Relaxed point defects in AlAs (P63mc)

Each is one defect in a periodic cell, named by the atoms that it adds and removes. Nearby atoms may have rearranged, and its site needn't be the most stable one. Unless it was free, the lattice is the bulk crystal's, which may come from another functional.

Ge in place of one As atom (Al56As55Ge, charge -1), relaxed in r2SCAN+rVV10:
112
Lattice="0 -13.8614 0 -14.005 3.4653 0 -6.0022 -3.4653 -13.1083" pbc="T T T"
Al -16.017 -13.854 -13.094
Al -12.001 -13.863 -13.103
Al -8.001 -13.874 -13.095
Al -18.005 -10.408 -13.096
Al -14.004 -10.398 -13.106
Al -10.004 -10.398 -13.106
Al -6.003 -10.399 -13.101
Al -16.006 -6.931 -13.105
Al -12 -6.925 -13.105
Al -7.991 -6.924 -13.096
Al -18.02 -3.459 -13.093
Al -14.011 -3.459 -13.105
Al -9.991 -3.459 -13.097
Al -6 -3.464 -13.062
As -11.989 -13.871 -10.652
As -14.006 -10.402 -10.655
As -10.015 -10.395 -10.655
As -6.004 -10.39 -10.651
As -15.996 -6.93 -10.654
As -12.007 -6.928 -10.653
As -14.014 -3.461 -10.655
Ge -6.003 -3.462 -10.653
As -15.994 -13.868 -10.646
As -7.997 -13.844 -10.647
As -18.007 -10.378 -10.649
As -8.02 -6.936 -10.647
As -17.998 -3.471 -10.646
As -10.016 -3.476 -10.649
Al -5.999 -15.052 -9.843
Al -9.982 -15.026 -9.837
Al -16.017 -11.556 -9.838
Al -12.005 -11.561 -9.834
Al -8.009 -11.546 -9.835
Al -18 -8.081 -9.836
Al -14.002 -8.092 -9.834
Al -10.006 -8.089 -9.834
Al -6.006 -8.073 -9.837
Al -16.01 -4.622 -9.835
Al -12.013 -4.611 -9.836
Al -7.969 -4.601 -9.843
Al -18.04 -1.135 -9.843
Al -13.998 -1.149 -9.835
As -6.001 -15.004 -7.363
As -16.009 -11.554 -7.371
As -12.005 -11.556 -7.37
As -8.002 -11.551 -7.369
As -4 -11.55 -7.37
As -14.008 -8.092 -7.37
As -10.006 -8.09 -7.367
As -6.003 -8.081 -7.368
As -16.006 -4.622 -7.37
As -12.006 -4.621 -7.371
As -8.015 -4.63 -7.362
As -3.99 -4.631 -7.363
As -14.002 -1.156 -7.369
As -9.996 -1.161 -7.369
Al -4.009 -13.863 -6.55
Al -10.005 -10.399 -6.553
Al -6.003 -10.391 -6.555
Al -16.008 -6.929 -6.553
Al -12.009 -6.931 -6.557
Al -14.007 -3.466 -6.553
Al -6.004 -3.467 -6.578
Al -16.012 -0.006 -6.552
Al -11.998 -0.007 -6.554
Al -7.997 -13.863 -6.547
Al -14.011 -10.403 -6.549
Al -8.008 -6.927 -6.547
Al -4.002 -6.926 -6.546
Al -10.001 -3.472 -6.547
As -4 -13.864 -4.1
As -14.003 -10.398 -4.099
As -9.999 -10.399 -4.103
As -6 -10.4 -4.101
As -1.998 -10.393 -4.103
As -12.004 -6.926 -4.106
As -8.003 -6.936 -4.094
As -4.003 -6.934 -4.094
As -14.007 -3.464 -4.099
As -10.005 -3.465 -4.094
As -6.002 -3.467 -4.114
As -2.002 -3.468 -4.102
As -12.001 -0.005 -4.103
As -8.004 -0.001 -4.095
Al -6.002 -12.71 -3.271
Al -2.006 -12.703 -3.275
Al -11.999 -9.236 -3.278
Al -8.002 -9.245 -3.269
Al -4.002 -9.243 -3.271
Al -14.005 -5.774 -3.27
Al -10.004 -5.776 -3.271
Al -6.005 -5.771 -3.275
Al -2.005 -5.774 -3.269
Al -12.007 -2.311 -3.268
Al -7.999 -2.313 -3.275
Al -4.006 -2.313 -3.274
Al -14.006 1.147 -3.277
Al -10.006 1.154 -3.27
As -1.997 -12.706 -0.831
As -12.006 -9.241 -0.833
As -8.003 -9.246 -0.81
As -3.998 -9.244 -0.812
As -14.005 -5.779 -0.811
As -10.005 -5.776 -0.811
As -6.002 -5.772 -0.813
As -2.002 -5.773 -0.809
As -12.006 -2.307 -0.809
As -8.003 -2.307 -0.813
As -3.996 -2.308 -0.812
As -14.005 1.159 -0.832
As -10.013 1.159 -0.811
As -6.001 1.153 -0.81

Ge in place of one As atom (Al56As55Ge, charge +1), relaxed in r2SCAN+rVV10:
112
Lattice="0 -13.8614 0 -14.005 3.4653 0 -6.0022 -3.4653 -13.1083" pbc="T T T"
As -16.045 -13.861 -10.669
As -12.017 -13.847 -10.664
As -8.037 -13.81 -10.67
As -18.038 -10.409 -10.666
As -14.022 -10.402 -10.665
As -10.01 -10.361 -10.665
As -6.005 -10.394 -10.667
As -15.995 -6.955 -10.669
As -11.991 -6.912 -10.667
As -7.96 -6.908 -10.67
As -17.973 -3.5 -10.671
As -13.989 -3.457 -10.671
As -9.954 -3.455 -10.67
Ge -5.948 -3.417 -10.713
Al -10.014 -15.009 -9.828
Al -6.087 -15.007 -9.817
Al -16.043 -11.558 -9.83
Al -12.017 -11.539 -9.834
Al -8.022 -11.523 -9.832
Al -18.022 -8.094 -9.834
Al -13.998 -8.094 -9.834
Al -9.998 -8.06 -9.828
Al -5.983 -8.099 -9.823
Al -15.986 -4.653 -9.832
Al -11.991 -4.613 -9.828
Al -7.98 -4.621 -9.77
Al -18.059 -1.215 -9.814
Al -14.031 -1.154 -9.833
As -6.012 -14.992 -7.36
As -16.01 -11.544 -7.379
As -12.001 -11.539 -7.382
As -7.998 -11.542 -7.377
As -3.997 -11.543 -7.378
As -13.993 -8.078 -7.383
As -9.994 -8.075 -7.377
As -5.989 -8.088 -7.367
As -15.993 -4.617 -7.382
As -11.996 -4.606 -7.381
As -3.997 -4.634 -7.36
As -14.006 -1.144 -7.382
As -9.998 -1.146 -7.374
As -8 -4.625 -7.336
Al -3.999 -13.848 -6.552
Al -14.004 -10.388 -6.563
Al -9.995 -10.389 -6.56
Al -15.995 -6.922 -6.563
Al -11.995 -6.915 -6.563
Al -13.998 -3.448 -6.557
Al -16.003 0.013 -6.558
Al -11.998 0.014 -6.564
Al -8.002 -13.844 -6.538
Al -5.996 -10.394 -6.547
Al -7.986 -6.941 -6.534
Al -3.987 -6.93 -6.54
Al -10.001 -3.446 -6.541
Al -5.984 -3.444 -6.55
As -4.002 -13.86 -4.109
As -14.008 -10.393 -4.12
As -10.003 -10.393 -4.117
As -6.001 -10.399 -4.1
As -2.001 -10.387 -4.119
As -12.004 -6.921 -4.121
As -8.001 -6.934 -4.094
As -3.999 -6.933 -4.097
As -14.003 -3.458 -4.11
As -9.998 -3.461 -4.099
As -5.996 -3.463 -4.105
As -2.004 -3.463 -4.116
As -12 0 -4.121
As -8.007 0.008 -4.094
Al -5.996 -12.704 -3.276
Al -2.001 -12.69 -3.299
Al -12.002 -9.231 -3.309
Al -8.003 -9.245 -3.278
Al -4.001 -9.239 -3.279
Al -14.006 -5.768 -3.293
Al -10.006 -5.774 -3.283
Al -6 -5.773 -3.278
Al -1.999 -5.768 -3.283
Al -12.003 -2.305 -3.284
Al -7.996 -2.304 -3.281
Al -3.995 -2.304 -3.28
Al -13.999 1.154 -3.302
Al -10.008 1.164 -3.281
As -2.006 -12.693 -0.851
As -12 -9.226 -0.863
As -13.999 1.156 -0.853
As -8.011 -9.246 -0.819
As -4.013 -9.235 -0.82
As -14.017 -5.769 -0.833
As -10.016 -5.776 -0.823
As -6.015 -5.774 -0.819
As -2.006 -5.769 -0.822
As -12.008 -2.311 -0.826
As -8.004 -2.31 -0.823
As -3.999 -2.311 -0.821
As -10.008 1.157 -0.822
As -5.997 1.151 -0.816
Al -14.004 -10.39 -0.028
Al -10.027 -10.396 -0.012
Al -6.01 -10.4 -0.006
Al -2.01 -10.396 -0.011
Al -12.026 -6.934 -0.01
Al -8.018 -6.935 -0.008
Al -4.009 -6.923 -0.009
Al -0.006 -6.928 -0.01
Al -10.008 -3.466 -0.011
Al -6.003 -3.464 -0.01
Al -1.989 -3.453 -0.019
Al -12.011 -0.002 -0.014
Al -8.004 -0.001 -0.013
Al -3.984 -0.002 -0.016

Ge in place of one As atom (Al56As55Ge, atomic moments summing to 0.5 μB), relaxed in r2SCAN+rVV10:
112
Lattice="0 -13.8614 0 -14.005 3.4653 0 -6.0022 -3.4653 -13.1083" pbc="T T T"
As -16.034 -13.868 -10.659
As -12.012 -13.854 -10.659
As -8.032 -13.822 -10.663
As -18.033 -10.405 -10.659
As -14.02 -10.404 -10.66
As -10.013 -10.37 -10.661
As -6.007 -10.396 -10.66
As -15.996 -6.951 -10.662
As -11.998 -6.916 -10.662
As -7.976 -6.914 -10.661
As -17.98 -3.5 -10.662
As -13.998 -3.46 -10.664
As -9.974 -3.46 -10.662
Ge -5.96 -3.434 -10.698
Al -10.008 -15.012 -9.832
Al -6.068 -15.016 -9.823
Al -16.035 -11.56 -9.834
Al -12.012 -11.545 -9.835
Al -8.019 -11.531 -9.835
Al -18.015 -8.093 -9.837
Al -13.997 -8.095 -9.836
Al -9.997 -8.065 -9.832
Al -5.988 -8.093 -9.829
Al -15.991 -4.645 -9.834
Al -11.995 -4.61 -9.833
Al -7.979 -4.613 -9.785
Al -18.046 -1.204 -9.82
Al -14.021 -1.151 -9.836
As -6.01 -14.998 -7.358
As -16.01 -11.549 -7.375
As -12.004 -11.546 -7.377
As -8.001 -11.547 -7.375
As -4 -11.546 -7.376
As -14 -8.085 -7.378
As -9.999 -8.081 -7.374
As -5.995 -8.087 -7.368
As -16 -4.621 -7.377
As -12.001 -4.613 -7.378
As -3.996 -4.634 -7.357
As -14.005 -1.15 -7.378
As -10 -1.152 -7.372
As -8.005 -4.626 -7.339
Al -4.005 -13.855 -6.555
Al -14.009 -10.395 -6.558
Al -10.001 -10.394 -6.56
Al -6.002 -10.394 -6.552
Al -16.003 -6.927 -6.561
Al -12.003 -6.922 -6.563
Al -14.005 -3.458 -6.558
Al -5.992 -3.453 -6.557
Al -16.008 0.003 -6.557
Al -12.002 0.005 -6.563
Al -8.005 -13.853 -6.542
Al -7.997 -6.938 -6.54
Al -3.996 -6.931 -6.543
Al -10.006 -3.456 -6.545
As -4.002 -13.862 -4.108
As -14.006 -10.396 -4.111
As -10 -10.397 -4.113
As -6.001 -10.4 -4.101
As -2 -10.389 -4.114
As -12.004 -6.923 -4.116
As -8.001 -6.935 -4.094
As -4.001 -6.934 -4.096
As -14.006 -3.461 -4.107
As -10.001 -3.463 -4.097
As -5.998 -3.464 -4.106
As -2.003 -3.466 -4.111
As -12 -0.003 -4.115
As -8.006 0.004 -4.094
Al -6 -12.707 -3.275
Al -2.005 -12.697 -3.293
Al -12.001 -9.234 -3.301
Al -8.004 -9.245 -3.275
Al -4.003 -9.242 -3.276
Al -14.007 -5.771 -3.284
Al -10.007 -5.775 -3.278
Al -6.003 -5.772 -3.277
Al -2.003 -5.771 -3.279
Al -12.007 -2.308 -3.279
Al -8 -2.308 -3.279
Al -4 -2.308 -3.278
Al -14.003 1.15 -3.295
Al -10.009 1.159 -3.277
As -11.997 -9.23 -0.854
As -2.002 -12.696 -0.845
As -8.007 -9.245 -0.815
As -4.006 -9.237 -0.817
As -14.01 -5.772 -0.824
As -10.01 -5.775 -0.817
As -6.009 -5.773 -0.816
As -2.003 -5.768 -0.816
As -12.006 -2.31 -0.82
As -8.004 -2.308 -0.818
As -3.997 -2.309 -0.818
As -13.999 1.156 -0.847
As -10.009 1.158 -0.817
As -5.998 1.153 -0.813
Al -13.997 -10.389 -0.015
Al -10.019 -10.392 -0.002
Al -6.004 -10.398 -0.002
Al -2.004 -10.399 -0.004
Al -12.014 -6.936 -0.002
Al -8.009 -6.933 -0.004
Al -4.004 -6.926 -0.005
Al -0.002 -6.929 -0.004
Al -10.005 -3.465 -0.005
Al -5.999 -3.461 -0.005
Al -1.986 -3.453 -0.009
Al -12.012 0.001 -0.004
Al -8.004 0.003 -0.007
Al -3.984 0.003 -0.008
